Relaxed crystal structures

Zr4TaN5 (I4/mmm), relaxed in r2SCAN:
{"group": "I4/mmm", "cell": {"a": 3.213, "c": 22.753}, "sites": [["Ta", "2a", 0, 0, 0], ["Zr", "4e", 0, 0, 0.2003], ["Zr", "4e", 0, 0, 0.4027], ["N", "2b", 0, 0, 0.5], ["N", "4e", 0, 0, 0.0987], ["N", "4e", 0, 0, 0.3015]]}

Zr4NbN5 (I4/mmm), relaxed in r2SCAN:
{"group": "I4/mmm", "cell": {"a": 3.215, "c": 22.823}, "sites": [["Nb", "2a", 0, 0, 0], ["Zr", "4e", 0, 0, 0.2006], ["Zr", "4e", 0, 0, 0.4036], ["N", "2b", 0, 0, 0.5], ["N", "4e", 0, 0, 0.1], ["N", "4e", 0, 0, 0.3019]]}

CrZr15O6N18 (R3), no spin, relaxed in r2SCAN:
{"group": "R3", "cell": {"a": 14.309, "c": 8.759}, "sites": [["Cr", "3a", 0, 0, 0.0384], ["Zr", "9b", 0.6666, 0.832, 0.3397], ["Zr", "9b", 0.773, 0.0143, 0.9709], ["Zr", "9b", 0.2278, 0.9868, 0.0195], ["Zr", "9b", 0.8936, 0.8265, 0.3635], ["Zr", "9b", 0.1072, 0.1773, 0.6416], ["N", "9b", 0.9318, 0.0603, 0.1127], ["O", "9b", 0.083, 0.9266, 0.884], ["N", "9b", 0.8359, 0.9363, 0.3894], ["N", "9b", 0.1637, 0.0639, 0.6098], ["O", "9b", 0.1858, 0.3249, 0.0879], ["N", "9b", 0.8177, 0.6789, 0.9156], ["N", "9b", 0.7246, -0.0003, 0.7427], ["N", "9b", 0.2721, 0.0046, 0.2546]]}

CrZr31O15N33 (P1), relaxed in r2SCAN:
{"group": "P1", "cell": {"a": 10.131, "b": 10.124, "c": 10.132, "alpha": 89.9, "beta": 89.96, "gamma": 90.29}, "sites": [["Cr", "1a", 0.0182, 0.0148, 0.0203], ["Zr", "1a", 0.5063, 0.5053, 0.5051], ["Zr", "1a", 0.4989, 0.0069, 0.0045], ["Zr", "1a", -0.0003, 0.5043, 0.0041], ["Zr", "1a", 0.004, -0.0004, 0.5041], ["Zr", "1a", 0.0038, 0.5029, 0.5032], ["Zr", "1a", 0.5039, 0.0028, 0.5037], ["Zr", "1a", 0.5038, 0.5021, 0.0031], ["Zr", "1a", 0.2142, 0.7431, -0.0002], ["Zr", "1a", 0.0004, 0.2112, 0.7475], ["Zr", "1a", 0.7451, 0.0026, 0.2108], ["Zr", "1a", 0.7162, 0.2441, 0.5053], ["Zr", "1a", 0.5067, 0.7167, 0.2443], ["Zr", "1a", 0.2443, 0.504, 0.7152], ["Zr", "1a", 0.2814, 0.7514, 0.5026], ["Zr", "1a", 0.5033, 0.282, 0.7508], ["Zr", "1a", 0.7514, 0.504, 0.2829], ["Zr", "1a", 0.784, 0.2488, 0.9996], ["Zr", "1a", 0.9981, 0.7828, 0.2503], ["Zr", "1a", 0.2515, 0.9996, 0.7839], ["Zr", "1a", 0.2851, 0.2474, 0.0068], ["Zr", "1a", 0.0009, 0.2835, 0.2412], ["Zr", "1a", 0.2474, 0.0084, 0.2904], ["Zr", "1a", 0.7839, 0.75, 0.5005], ["Zr", "1a", 0.4977, 0.7819, 0.7421], ["Zr", "1a", 0.7415, 0.4997, 0.7881], ["Zr", "1a", 0.2116, 0.2443, 0.5019], ["Zr", "1a", 0.4992, 0.2124, 0.2502], ["Zr", "1a", 0.2532, 0.5012, 0.2092], ["Zr", "1a", 0.7156, 0.7462, 0.9965], ["Zr", "1a", 1.0005, 0.7175, 0.7527], ["Zr", "1a", 0.7519, 0.9977, 0.7124], ["N", "1a", 0.1261, 0.9267, 0.1169], ["N", "1a", 0.1147, 0.1281, 0.9216], ["N", "1a", 0.9196, 0.1213, 0.1301], ["N", "1a", 0.6418, 0.4065, 0.6269], ["N", "1a", 0.6274, 0.6408, 0.4031], ["N", "1a", 0.4026, 0.6275, 0.6386], ["N", "1a", 0.3592, 0.0928, 0.1315], ["N", "1a", 0.1304, 0.3604, 0.0987], ["N", "1a", 0.0956, 0.1345, 0.3624], ["N", "1a", 0.6295, 0.856, 0.598], ["N", "1a", 0.5969, 0.632, 0.8579], ["N", "1a", 0.369, 0.1421, 0.4057], ["N", "1a", 0.4035, 0.3691, 0.1427], ["N", "1a", 0.8711, 0.6424, 0.9011], ["N", "1a", 0.9032, 0.867, 0.6417], ["N", "1a", 0.1408, 0.0968, 0.6355], ["N", "1a", 0.6334, 0.1402, 0.0953], ["N", "1a", 0.0966, 0.6373, 0.1397], ["N", "1a", 0.6445, 0.597, 0.1288], ["N", "1a", 0.1276, 0.641, 0.5955], ["N", "1a", 0.5967, 0.1298, 0.6426], ["N", "1a", 0.1468, 0.5957, 0.8719], ["N", "1a", 0.8707, 0.142, 0.5977], ["N", "1a", 0.598, 0.8706, 0.141], ["N", "1a", 0.6458, 0.0961, 0.3697], ["N", "1a", 0.3699, 0.6438, 0.0961], ["N", "1a", 0.0937, 0.3694, 0.6427], ["N", "1a", 0.3536, 0.9008, 0.6302], ["N", "1a", 0.631, 0.3568, 0.9006], ["N", "1a", 0.9022, 0.6306, 0.3588], ["N", "1a", 0.856, 0.3969, 0.1301], ["N", "1a", 0.129, 0.8575, 0.3948], ["N", "1a", 0.3967, 0.1305, 0.8584], ["O", "1a", 0.8524, 0.0977, 0.8681], ["O", "1a", 0.8701, 0.8608, 0.0973], ["O", "1a", 0.1043, 0.8646, 0.855], ["O", "1a", 0.3554, 0.5946, 0.3693], ["O", "1a", 0.3689, 0.3579, 0.598], ["O", "1a", 0.5993, 0.3695, 0.3582], ["O", "1a", 0.3577, 0.4012, 0.868], ["O", "1a", 0.8709, 0.3586, 0.4023], ["O", "1a", 0.4019, 0.8669, 0.358], ["O", "1a", 0.8549, 0.9017, 0.3692], ["O", "1a", 0.3716, 0.8575, 0.9032], ["O", "1a", 0.9037, 0.368, 0.8576], ["O", "1a", 0.1409, 0.4086, 0.3713], ["O", "1a", 0.6409, 0.905, 0.8695], ["O", "1a", 0.8588, 0.5938, 0.6289]]}

Zr15SbO7N17 (P1), relaxed in r2SCAN:
{"group": "P1", "cell": {"a": 8.798, "b": 8.792, "c": 8.777, "alpha": 109.46, "beta": 109.49, "gamma": 109.57}, "sites": [["Sb", "1a", 0.0156, 0.0164, 0.0154], ["Zr", "1a", 0.0133, 0.5049, 0.5052], ["Zr", "1a", 0.5085, 0.0072, 0.5062], ["Zr", "1a", 0.5048, 0.5078, 0.0048], ["Zr", "1a", 0.7512, 0.2234, 0.958], ["Zr", "1a", 0.9592, 0.7516, 0.2235], ["Zr", "1a", 0.2216, 0.9572, 0.7492], ["Zr", "1a", 0.255, 0.7852, 0.0349], ["Zr", "1a", 0.036, 0.2555, 0.7864], ["Zr", "1a", 0.7866, 0.0372, 0.2551], ["Zr", "1a", 0.2508, 0.2895, 0.5323], ["Zr", "1a", 0.5264, 0.2428, 0.283], ["Zr", "1a", 0.2907, 0.533, 0.2487], ["Zr", "1a", 0.7405, 0.7104, 0.4578], ["Zr", "1a", 0.4636, 0.7452, 0.7084], ["Zr", "1a", 0.7078, 0.4642, 0.7479], ["N", "1a", 0.0342, 0.2618, 0.043], ["N", "1a", 0.0433, 0.0327, 0.2608], ["N", "1a", 0.2621, 0.0438, 0.0347], ["N", "1a", 0.2255, 0.4893, 0.4532], ["N", "1a", 0.4564, 0.2298, 0.4871], ["N", "1a", 0.4919, 0.4556, 0.2292], ["N", "1a", 0.5459, 0.7757, 0.5101], ["N", "1a", 0.511, 0.5457, 0.7739], ["N", "1a", 0.7262, 0.774, 0.2403], ["N", "1a", 0.2373, 0.7257, 0.7712], ["N", "1a", 0.7733, 0.2405, 0.7265], ["N", "1a", 0.4702, 0.0165, 0.7442], ["N", "1a", 0.7444, 0.4715, 0.0135], ["N", "1a", 0.0125, 0.7424, 0.4695], ["N", "1a", 0.5277, 0.9837, 0.252], ["N", "1a", 0.2549, 0.5282, 0.9847], ["N", "1a", 0.9853, 0.2562, 0.5282], ["O", "1a", 0.9588, 0.7379, 0.9464], ["O", "1a", 0.9531, 0.9596, 0.7397], ["O", "1a", 0.7391, 0.9551, 0.9625], ["O", "1a", 0.2656, 0.2225, 0.7582], ["O", "1a", 0.7588, 0.2694, 0.2246], ["O", "1a", 0.2214, 0.7592, 0.265], ["O", "1a", 0.7752, 0.5103, 0.5454]]}
